Relaxed surfaces of TlAl3Gd4Ta2O16 (P21/c)

Miller indices refer to the conventional cell with roughly a = 22.3 Å, b = 5.3 Å, c = 5.3 Å, beta = 89.2°. A slab's termination, or an adsorbate's site, needn't be the most stable one. Unless it was free, the lattice is the bulk crystal's, which may come from another functional.

A (111) slab (18 Al, 24 Gd, 96 O, 12 Ta and 6 Tl atoms), relaxed in r2SCAN with the first 61 atoms held:
156
Lattice="7.5152 0 0 -3.5607 22.5805 0 0 0 26.4834" pbc="T T F"
O -1.813 16.164 11.119
O 4.044 18.3 11.37
O 0.275 22.038 11.402
O 1.816 19.84 11.549
Tl 0.183 10.415 11.62
Tl 3.941 10.415 11.62
Al -1.597 21.705 11.62
Al 2.16 21.705 11.62
O 6.065 0.99 11.69
O 4.045 21.372 11.838
O 3.837 2.53 11.869
O 2.179 4.665 12.121
Al 1.968 2.787 12.201
Al 5.726 2.787 12.201
O 1.749 0.902 12.251
O 3.834 6.838 12.32
O -1.063 13.779 12.275
O 1.884 14.333 12.38
Gd 0.14 15.97 12.413
O 0.093 3.037 12.525
Gd 3.861 15.964 12.451
O 5.358 4.574 12.701
O 1.902 17.456 12.85
Ta 1.979 6.898 12.863
Ta 5.742 6.899 12.858
O -1.287 18.052 12.948
O 0.071 6.155 13.034
O 6.025 8.648 12.983
Gd 4.262 19.566 13.314
O 1.835 8.58 13.417
Gd 0.44 19.556 13.379
O -1.302 21.121 13.432
O 2.345 11.666 13.534
O 1.921 21.705 13.519
Gd -0.082 0.679 13.637
Gd 3.74 0.69 13.572
O 4.109 14.091 13.918
O 5.467 2.194 14.004
O 5.67 11.598 13.969
O 2.277 2.789 14.102
Ta -1.562 13.347 14.093
Ta 2.201 13.348 14.088
O -1.179 15.672 14.25
O 4.087 17.208 14.427
Gd 0.319 4.282 14.501
Gd 4.039 4.276 14.538
O 2.296 5.913 14.571
O 0.345 13.408 14.631
O 5.242 6.467 14.676
O 2.431 19.344 14.7
O 2 15.58 14.83
Al -1.546 17.459 14.751
Al 2.211 17.459 14.751
O 0.343 17.716 15.082
O 4.089 21.454 15.113
Tl 0.239 9.831 15.331
Tl 3.997 9.831 15.331
O -1.886 19.256 15.261
Al -1.541 21.121 15.331
Al 2.216 21.121 15.331
O 2.364 0.406 15.402
Tl 3.871 10.392 7.822
O 3.932 22.173 7.795
Tl 0.003 10.328 7.976
Al -1.706 22.263 8.027
O 2.015 1.51 8.104
O 5.533 8.601 8.091
O -1.527 20.481 8.089
O 0.474 22.105 8.051
Al 2.217 22.454 8.143
O 5.554 5.207 8.169
O 2.103 8.842 8.402
O 5.694 1.589 8.524
O 0.088 3.413 8.543
O 2.301 14.837 8.547
Al 1.933 3.308 8.618
Al 5.741 3.421 8.609
O 0.135 6.931 8.58
O -1.782 14.994 8.696
O 3.82 3.364 8.821
Ta 5.755 6.923 8.878
Gd -0.06 16.449 8.967
Gd 3.899 16.518 9.018
O 1.985 5.148 9.126
O -1.829 17.897 9.141
O 2.444 18.503 9.145
Ta 1.956 7.159 9.177
O 3.847 6.922 9.478
Gd 4.259 20.125 9.46
Gd 0.331 20.246 9.483
O 2.376 21.639 9.744
Gd 3.681 1.276 9.847
O -1.478 12.17 9.836
Gd 0.07 1.321 9.876
O -1.825 22.309 9.881
O 1.909 12.232 10.038
Ta 2.123 14.005 10.244
Ta -1.62 13.895 10.319
O 0.253 14.692 10.302
O 1.723 2.797 10.384
O 5.92 3.461 10.449
Gd 0.258 4.794 10.724
Gd 3.951 4.807 10.716
O 2.495 16.277 10.666
O 0.273 17.77 10.713
O 6.064 6.526 10.784
O 4.03 14.062 10.772
O 1.418 7.243 10.96
Al 2.159 18.109 11.032
O -1.38 19.918 10.971
Al -1.608 18.065 11.061
O 0.137 1.874 15.636
O 0.333 20.828 15.607
O 5.494 0.321 15.903
Al 5.741 2.143 15.914
Al 2.008 2.175 15.896
O 6.072 3.969 15.895
O 2.865 13.134 15.925
Gd 3.995 15.38 16.018
O -1.8 13.768 16.095
O 3.899 2.458 16.251
O 1.646 3.908 16.309
O 0.088 6.043 16.33
Gd 0.185 15.338 16.4
O -1.763 16.884 16.508
O 3.866 5.459 16.575
O 2.574 17.584 16.601
Ta 2.009 6.201 16.694
Ta 5.701 6.307 16.672
O 2.252 7.92 16.858
Gd 0.323 18.863 17.047
Gd 0.016 0.105 17.218
Gd 3.626 0.081 17.228
O 5.547 7.963 17.171
O -1.495 11.334 17.222
Gd 4.267 19.095 17.173
O -1.753 21.232 17.227
O 2.563 20.73 17.258
O 2.104 11.037 17.389
O 2.391 14.99 17.601
Ta 2.329 12.756 17.702
O 1.9 1.633 17.761
Ta -1.597 12.986 17.847
O 6.068 2.033 17.86
Gd -0.011 3.772 17.857
Gd 3.793 3.855 18.049
O 0.403 13.233 17.978
Al 2.369 16.645 18.143
O 0.641 16.948 18.218
O 5.733 5.118 18.296
O -1.556 15.08 18.336
O 1.982 5.237 18.415
Al -1.797 16.83 18.362
O -1.418 18.602 18.399
O 4.076 12.88 18.551
O 3.948 17.159 18.71

A (010) slab (12 Al, 16 Gd, 64 O, 8 Ta and 4 Tl atoms), relaxed in r2SCAN with the first 42 atoms held:
104
Lattice="5.3537 0 0 0.3554 22.3064 0 0 0 25.5564" pbc="T T F"
O 5.251 5.551 11.047
O 5.618 20.453 11.061
O 0.232 12.687 11.151
Gd 2.448 1.849 11.414
Gd 2.769 16.764 11.433
Al 0 0 11.46
Al 5.361 3.708 11.46
Gd 2.94 5.542 11.486
Ta 5.379 7.872 11.463
Tl 2.855 11.153 11.46
Ta 0.33 14.434 11.456
Al 0.348 18.599 11.46
Gd 3.261 20.457 11.506
O 5.477 9.62 11.768
O 0.091 1.854 11.858
O 0.458 16.755 11.872
O 2.055 14.578 12.423
O 1.545 4.006 12.58
O 1.543 7.164 12.552
O 1.896 18.904 12.58
O 1.886 22.011 12.592
O 4.222 4.006 12.976
O 4.22 7.164 13.004
O 4.572 18.904 12.976
O 4.563 22.011 12.964
O 4.732 14.578 13.134
O 2.768 1.854 13.698
O 3.135 16.755 13.685
O 2.8 9.62 13.788
Al 2.677 0 14.097
Gd 5.125 1.849 14.143
Al 2.684 3.708 14.097
Gd 0.263 5.542 14.07
Ta 2.703 7.872 14.093
Tl 0.178 11.153 14.097
Ta 3.007 14.434 14.1
Gd 5.446 16.764 14.123
Al 3.025 18.599 14.097
Gd 0.584 20.457 14.051
O 2.909 12.687 14.405
O 2.574 5.551 14.509
O 2.941 20.453 14.495
O 4.731 15.164 7.679
O 4.191 7.173 7.843
O 4.389 3.757 7.936
O 4.748 18.738 7.922
O 4.766 22.248 7.913
O 2.579 13.319 8.11
O 2.639 16.886 8.232
Tl 0.877 11.561 8.252
O 2.463 1.846 8.393
O 2.649 9.562 8.452
Gd 0.048 1.855 8.598
Ta 3.167 14.931 8.623
Gd 0.376 16.871 8.696
Gd 5.43 5.525 8.795
Gd 0.456 20.506 8.788
Al 2.87 0.081 8.89
Al 2.848 3.623 8.916
Ta 2.804 7.836 8.862
Al 3.202 18.616 8.873
O 2.86 20.487 8.905
O 2.431 5.474 9.028
O 0.962 7.638 9.763
O 1.178 0.224 9.926
O 1.148 3.415 9.941
O 1.514 15.217 9.964
O 1.579 18.435 9.959
O 4.156 15.126 10.315
O 3.791 0.244 10.433
O 4.166 18.302 10.392
O 3.769 3.45 10.461
O 3.615 7.759 10.562
O 0.938 7.759 14.994
O 1.114 0.244 15.124
O 1.092 3.45 15.096
O 1.479 15.126 15.242
O 1.489 18.302 15.165
O 3.855 0.224 15.631
O 3.825 3.414 15.615
O 4.191 15.217 15.592
O 4.255 18.435 15.598
O 3.638 7.638 15.793
O 5.107 5.474 16.528
Al 0.17 3.623 16.641
Al 0.193 0.081 16.666
Ta 0.127 7.837 16.694
Al 0.525 18.616 16.683
O 5.536 20.487 16.651
Gd 2.753 5.525 16.761
Gd 3.132 20.506 16.768
Ta 0.49 14.931 16.934
Gd 3.052 16.871 16.86
Gd 2.725 1.856 16.958
O 5.326 9.563 17.104
O 5.139 1.846 17.164
Tl 3.553 11.562 17.304
O 5.315 16.886 17.325
O 5.255 13.319 17.447
O 1.711 3.758 17.62
O 2.071 18.738 17.634
O 2.089 22.248 17.644
O 1.514 7.173 17.714
O 2.053 15.164 17.878

A (001) slab (12 Al, 16 Gd, 64 O, 8 Ta and 4 Tl atoms), relaxed in r2SCAN with the first 42 atoms held:
104
Lattice="5.2741 0 0 0 22.3092 0 0 0 25.9059" pbc="T T F"
Gd 0.026 5.461 11.44
O 2.225 16.675 11.423
Gd 0.046 20.378 11.357
Ta 2.64 14.352 11.515
O 2.239 1.77 11.553
O 2.329 9.535 11.645
Tl 0 11.069 11.615
O 2.945 12.603 11.585
Al 2.637 18.516 11.563
Al 2.637 22.224 11.615
Al 2.637 3.622 11.667
Ta 2.634 7.786 11.714
O 3.036 20.369 11.676
O 3.049 5.464 11.806
Gd 5.248 16.678 11.79
Gd 5.228 1.76 11.873
O 0.963 14.481 12.469
O 1.121 18.804 12.697
O 1.12 3.902 12.81
O 1.133 21.911 12.756
O 1.092 7.06 12.863
O 3.729 15.036 13.043
O 3.77 0.185 13.15
O 3.758 18.194 13.095
O 3.758 3.292 13.209
O 3.6 7.615 13.437
Gd 2.591 20.336 14.033
Gd 2.611 5.418 14.116
O 0.412 16.632 14.1
O 0.399 1.727 14.23
Ta 5.271 14.31 14.192
Al 0 18.474 14.239
Al 0 3.58 14.343
O 0.308 9.493 14.321
Tl 2.637 11.027 14.291
O 4.966 12.561 14.261
Al 0 22.181 14.291
Ta 0.003 7.744 14.391
O 4.876 20.326 14.353
Gd 2.683 1.717 14.549
O 4.862 5.421 14.482
Gd 2.663 16.635 14.466
O 3.711 15.232 7.754
O 3.635 0.088 8.016
O 3.724 7.378 7.99
O 3.655 18.504 7.966
O 3.656 3.537 8.063
O 0.08 12.99 8.287
Tl 2.051 11.545 8.491
O 0.495 16.783 8.642
Gd 2.783 20.412 8.636
O 0.405 9.418 8.709
Ta 5.169 14.723 8.747
O 0.408 1.798 8.835
Gd 2.837 5.44 8.756
O 5.075 20.434 8.941
Al 5.14 0.023 9.047
Gd 2.68 16.743 9.047
Al 5.163 18.507 8.976
Gd 2.667 1.771 9.13
Al 5.164 3.545 9.1
O 5.106 5.464 9.077
Ta 5.186 7.754 9.064
O 1.696 14.618 9.82
O 1.517 18.856 9.963
O 1.506 21.991 10.012
O 1.534 3.899 10.061
O 1.606 7.088 10.11
O 4.25 15.035 10.414
O 4.196 18.27 10.51
O 4.166 0.205 10.57
O 4.186 3.377 10.62
O 4.342 7.706 10.761
O 1.705 14.39 15.145
O 1.549 18.719 15.286
O 1.529 21.891 15.336
O 1.559 3.826 15.396
O 1.613 7.061 15.491
O 4.243 15.008 15.795
O 4.171 18.197 15.845
O 4.143 0.105 15.894
O 4.154 3.24 15.943
O 4.333 7.478 16.086
Ta 2.549 14.342 16.842
O 2.469 16.632 16.829
Al 2.527 18.551 16.806
Gd 0.03 20.325 16.776
Al 2.526 3.589 16.93
Gd 0.043 5.353 16.859
Al 2.503 22.073 16.858
O 2.438 1.662 16.964
Gd 0.2 16.656 17.149
O 3.045 20.298 17.071
Ta 2.532 7.373 17.159
O 3.042 12.678 17.197
Gd 0.146 1.684 17.27
O 3.132 5.313 17.263
Tl 4.688 10.551 17.415
O 2.717 9.106 17.619
O 1.018 18.559 17.843
O 1.018 3.592 17.94
O 1.087 14.718 17.916
O 0.998 22.008 17.89
O 1.074 6.864 18.151

A (211) slab (18 Al, 24 Gd, 96 O, 12 Ta and 6 Tl atoms), relaxed in r2SCAN with the first 60 atoms held:
156
Lattice="7.5152 0 0 0.1405 23.4596 0 0 0 26.0974" pbc="T T F"
O 0.345 11.882 11.137
O 6.337 14.177 11.119
O 6.213 19.688 11.173
Tl 0.239 8.239 11.262
Tl 3.997 8.239 11.262
O 1.657 2.301 11.406
O 0.133 4.597 11.388
O 1.921 20.25 11.352
O 4.087 15.667 11.536
O 2 13.996 11.677
Gd 0.179 21.787 11.652
Gd 3.872 21.767 11.714
Ta 2.04 4.572 11.929
Ta 5.793 4.57 11.934
Al 2.211 15.863 11.896
Al 5.969 15.863 11.896
O 3.885 3.809 11.984
O 2.431 17.733 12.144
O 2.324 6.279 12.329
O 0.343 16.064 12.264
O 1.906 23.205 12.316
O 2.751 11.457 12.442
O 6.091 0.317 12.507
O 5.698 11.988 12.633
O 5.649 6.143 12.746
O 5.629 17.557 12.684
Gd 3.954 13.599 12.925
O 4.089 19.751 12.886
Gd 0.16 13.587 12.961
Al 2.216 19.387 13.049
Al 5.974 19.387 13.049
Gd 4.133 1.728 13.137
Gd 0.338 1.716 13.172
O 0.344 19.024 13.212
O 6.159 9.172 13.351
O 6.319 21.218 13.414
O 6.11 3.327 13.464
O 5.716 14.998 13.591
O 1.541 3.858 13.656
O 1.968 9.036 13.769
O 2.527 15.57 13.782
O 4.09 22.71 13.834
O 2.002 21.042 13.954
O 0.407 11.506 14.113
Ta 2.252 10.743 14.168
Ta 6.014 10.745 14.164
Al 2.221 22.911 14.202
Al 5.979 22.911 14.202
O 2.292 1.319 14.42
Gd 0.561 17.008 14.384
Gd 4.254 16.987 14.446
O 0.346 23.108 14.561
O 4.159 10.718 14.71
O 2.635 13.014 14.691
O 2.512 18.524 14.746
Tl 0.296 7.076 14.835
Tl 4.053 7.076 14.835
O 5.735 19.087 14.924
O 5.471 1.138 14.978
O 3.947 3.433 14.96
O 3.827 5.41 7.601
O 5.857 21.556 7.791
O 6.227 7.157 7.894
O 0.446 16.681 7.988
O 5.88 3.508 8.109
O 0.382 5.056 8.059
Tl 7.329 9.71 8.062
O 5.786 15.225 8.149
Ta 5.716 5.476 8.246
Al 6.205 16.94 8.415
Gd 7.545 22.822 8.403
Ta 2.119 5.7 8.466
O 3.749 16.829 8.587
Al 2.017 17.1 8.648
O 5.922 18.665 8.644
Gd 4.235 22.734 8.557
O 5.586 0.859 8.739
O 2.177 1.55 8.87
O 6.462 12.532 8.873
O 2.071 13.248 9.035
O 2.036 7.27 9.231
Gd 0.126 14.521 9.234
Al 5.973 20.319 9.225
O 1.962 18.725 9.266
O 0.302 20.841 9.321
Gd 4.157 2.763 9.421
Gd 4.029 14.687 9.383
Gd 0.283 2.938 9.485
Al 2.115 20.443 9.609
O 4.007 20.48 9.561
O 2.275 22.37 9.645
O 2.21 10.351 9.74
O 2.36 4.421 9.834
O 5.303 5.291 10.062
O 1.782 16.083 10.102
O 5.877 10.055 10.171
O 0.128 0.473 10.312
O 6.192 16.732 10.265
O 5.748 22.272 10.344
Ta 5.994 11.847 10.507
Ta 2.202 11.972 10.482
Al 1.991 0.683 10.593
O 4.145 12.596 10.574
Gd 4.279 18.141 10.574
Al 5.82 0.649 10.69
O 3.889 0.738 10.844
O 5.962 2.513 10.815
Gd 0.394 18.115 10.955
Gd 4.033 20.661 15.142
O 0.405 14.596 15.249
O 5.863 12.794 15.305
Al 6.005 14.657 15.412
O 0.153 2.655 15.463
Al 2.285 14.629 15.506
Gd 0.152 20.639 15.525
Ta 2.067 3.303 15.609
Ta 5.822 3.441 15.586
O 4.167 14.814 15.798
O 6.185 16.5 15.762
O 5.751 22.052 15.844
O 6.117 5.206 15.952
O 2.677 22.675 15.984
O 6.453 10.01 16.059
O 1.972 10.908 16.24
O 1.781 4.908 16.356
O 2.171 16.403 16.451
O 0.427 18.284 16.532
Al 2.32 18.33 16.488
Gd 3.993 12.408 16.579
Gd 0.179 0.636 16.735
Gd 0.104 12.525 16.795
O 4.132 17.938 16.781
O 2.454 20.049 16.827
Gd 4.16 0.776 16.879
Al 5.978 18.446 16.867
O 1.801 8.056 16.982
O 2.203 2.053 17.064
O 5.491 2.675 17.212
O 2.09 13.766 17.233
O 6.248 14.454 17.368
Al 2.404 21.676 17.44
Gd 0.213 16.042 17.543
O 6.029 20.099 17.454
O 0.678 21.96 17.49
Ta 2.064 9.66 17.642
Gd 4.418 15.955 17.694
Al 5.715 21.809 17.696
Ta 5.997 9.894 17.879
O 5.988 0.051 17.998
O 3.926 10.019 17.975
Tl 7.437 5.698 18.084
O 5.798 11.854 18.052
O 3.965 22.075 18.121
O 6.1 17.218 18.307
O 0.472 10.354 18.428
O 6.126 8.258 18.574
